Relaxed surfaces of GeCo4 (R-3m)

Miller indices refer to the conventional cell with roughly a = 4.0 Å, c = 12.2 Å. A slab's termination, or an adsorbate's site, needn't be the most stable one. Unless it was free, the lattice is the bulk crystal's, which may come from another functional.

A (01-15) slab (24 Co and 6 Ge atoms, net moment 41.9 μB), relaxed in r2SCAN:
30
Lattice="3.9891 0 0 1.9946 7.0774 0 0 0 24.1675" pbc="T T F"
Ge 3.988 4.219 6.857
Co 1.993 0.038 7.125
Co 3.988 1.448 7.13
Co 1.993 2.834 7.133
Co 1.994 5.681 7.169
Co 3.989 5.633 8.97
Co 3.988 0.014 9.087
Ge 1.994 1.443 9.069
Co 3.988 2.898 9.08
Co 1.994 4.295 9.108
Co 1.994 0.052 11.063
Co 3.989 1.512 11.127
Co 1.994 2.853 11.05
Co 3.989 4.308 11.058
Ge 1.994 5.713 11.092
Co 3.989 0.047 13.04
Co 1.995 1.507 13.105
Ge 3.989 2.922 13.075
Co 1.995 4.327 13.109
Co 3.989 5.783 13.117
Ge 1.995 0.116 15.098
Co 3.99 1.544 15.081
Co 3.99 4.341 15.059
Co 1.995 5.738 15.088
Co 1.995 3.003 15.198
Co 3.99 0.111 17.037
Co 1.996 1.52 17.043
Co 3.99 2.954 16.999
Co 3.99 5.801 17.035
Ge 1.996 4.417 17.31

A (11-20) slab (24 Co and 6 Ge atoms, net moment 41.9 μB), relaxed in r2SCAN:
30
Lattice="4.7161 0 0 1.3419 6.0294 0 0 0 23.9928" pbc="T T F"
Ge 0 0 6.831
Co 2.175 1.216 7.079
Co 4.307 2.407 7.084
Co 1.751 3.623 7.084
Co 3.883 4.814 7.079
Co 3.448 0.579 9.009
Co 0.917 1.824 8.983
Ge 3.029 3.015 9.027
Co 5.141 4.205 8.983
Co 2.609 5.45 9.009
Ge 0 0 11.009
Co 2.101 1.178 10.998
Co 4.32 2.409 10.996
Co 1.738 3.62 10.996
Co 3.957 4.851 10.998
Co 3.425 0.605 12.997
Co 0.928 1.837 12.995
Ge 3.029 3.015 12.983
Co 5.13 4.193 12.995
Co 2.633 5.424 12.997
Ge 0 0 14.966
Co 2.112 1.19 15.01
Co 4.297 2.435 14.984
Co 1.761 3.594 14.984
Co 3.946 4.839 15.01
Co 3.438 0.608 16.908
Co 0.854 1.799 16.914
Co 5.204 4.23 16.914
Co 2.619 5.421 16.908
Ge 3.029 3.015 17.162

A (0001) slab (12 Co and 3 Ge atoms, net moment 20.9 μB), relaxed in r2SCAN with the first 5 atoms held:
15
Lattice="3.9891 0 0 -1.9946 3.4547 0 0 0 25.5379" pbc="T T F"
Ge 0 2.303 11.125
Co 0 0 11.954
Co 1.995 1.152 12.835
Co 0 2.303 13.531
Co 0 0 14.412
Ge 0 0 7.07
Co 1.995 1.152 7.932
Co 0 2.303 8.614
Co 0 0 9.504
Co 1.995 1.152 10.334
Ge 1.995 1.152 15.214
Co 0 2.303 16.025
Co 0 0 17.073
Co 1.995 1.152 17.594
Co 0 2.303 18.28

A (01-18) slab (64 Co and 16 Ge atoms, net moment 112.2 μB), relaxed in r2SCAN:
80
Lattice="7.9783 0 0 0 10.09 0 0 0 25.2927" pbc="T T F"
Ge 0 0.13 7.057
Co 2.02 1.545 7.497
Co 5.958 1.545 7.497
Co 0 2.815 7.727
Co 3.989 2.888 7.712
Co 1.993 4.212 7.966
Co 5.985 4.212 7.966
Co 0 5.517 8.231
Co 3.989 5.526 8.219
Ge 1.988 6.926 8.209
Ge 5.99 6.926 8.209
Co 0 8.306 8.668
Co 3.989 8.283 8.737
Co 1.992 9.661 8.883
Co 5.986 9.661 8.883
Co 3.989 0.917 9.017
Co 0 0.998 9.319
Co 2.013 2.409 9.62
Co 5.966 2.409 9.62
Ge 0 3.802 9.891
Ge 3.989 3.805 9.891
Co 1.991 5.211 10.173
Co 5.987 5.211 10.173
Co 0 6.589 10.423
Co 3.989 6.57 10.435
Co 1.999 7.891 10.579
Co 5.979 7.891 10.579
Co 0 9.267 10.927
Co 3.989 9.318 10.873
Ge 1.996 0.571 11.169
Ge 5.982 0.571 11.169
Co 3.989 1.98 11.48
Co 0 2.035 11.568
Co 2 3.447 11.902
Co 5.978 3.447 11.902
Co 0 4.792 12.08
Co 3.989 4.788 12.087
Co 2.004 6.198 12.401
Co 5.974 6.198 12.401
Ge 3.989 7.587 12.636
Ge 0 7.539 12.657
Co 1.985 8.928 12.891
Co 5.993 8.928 12.891
Co 0 0.248 13.206
Co 3.989 0.244 13.212
Co 1.989 1.588 13.391
Co 5.989 1.588 13.391
Co 3.989 3.001 13.725
Co 0 3.056 13.813
Ge 1.993 4.465 14.124
Ge 5.985 4.465 14.124
Co 0 5.807 14.42
Co 3.989 5.859 14.365
Co 1.99 7.235 14.714
Co 5.988 7.235 14.714
Co 3.989 8.536 14.869
Co 0 8.556 14.858
Co 1.998 9.915 15.12
Co 5.98 9.915 15.12
Ge 0 1.231 15.402
Ge 3.989 1.234 15.401
Co 1.976 2.627 15.673
Co 6.002 2.627 15.673
Co 3.989 4.038 15.974
Co 0 4.119 16.276
Co 1.997 5.465 16.41
Co 5.981 5.465 16.41
Co 0 6.843 16.555
Co 3.989 6.82 16.625
Ge 2.001 8.2 17.083
Ge 5.977 8.2 17.083
Co 0 9.6 17.073
Co 3.989 9.609 17.062
Co 1.996 0.824 17.327
Co 5.982 0.824 17.327
Co 0 2.148 17.581
Co 3.989 2.221 17.566
Co 1.969 3.491 17.796
Co 6.009 3.491 17.796
Ge 3.989 4.905 18.235

A (1 0 -1 10) slab (36 Co and 9 Ge atoms, net moment 63.7 μB), relaxed in r2SCAN:
45
Lattice="3.9891 0 0 0 12.2289 0 0 0 23.4403" pbc="T T F"
Ge 0 10.632 7.055
Ge 1.995 1.967 7.218
Co 0 5.801 7.207
Co 0 0.794 7.321
Co 0 3.342 7.281
Co 0 8.201 7.261
Co 1.995 4.275 8.122
Co 1.995 6.735 8.067
Co 1.995 9.183 8.221
Co 1.995 11.686 8.26
Co 0 2.37 9.41
Ge 0 4.907 9.398
Co 0 7.382 9.425
Co 0 9.854 9.407
Co 0 12.222 9.505
Co 1.995 0.917 10.447
Co 1.995 3.292 10.524
Co 1.995 5.764 10.541
Ge 1.995 8.212 10.554
Co 1.995 10.671 10.557
Co 0 1.662 11.697
Co 0 4.119 11.674
Co 0 8.999 11.743
Ge 0 11.445 11.72
Co 0 6.542 11.766
Ge 1.995 2.45 12.887
Co 1.995 4.897 12.899
Co 1.995 7.37 12.916
Co 1.995 12.219 12.884
Co 1.995 9.745 12.994
Co 0 10.669 13.935
Co 0 0.808 14.033
Co 0 3.279 14.016
Ge 0 5.754 14.043
Co 0 8.292 14.03
Co 1.995 1.478 15.22
Co 1.995 11.204 15.18
Co 1.995 6.387 15.318
Co 1.995 3.926 15.373
Co 0 9.868 16.119
Co 0 2.46 16.179
Co 0 4.86 16.233
Co 0 7.319 16.159
Ge 1.995 8.695 16.223
Ge 0 0.03 16.386
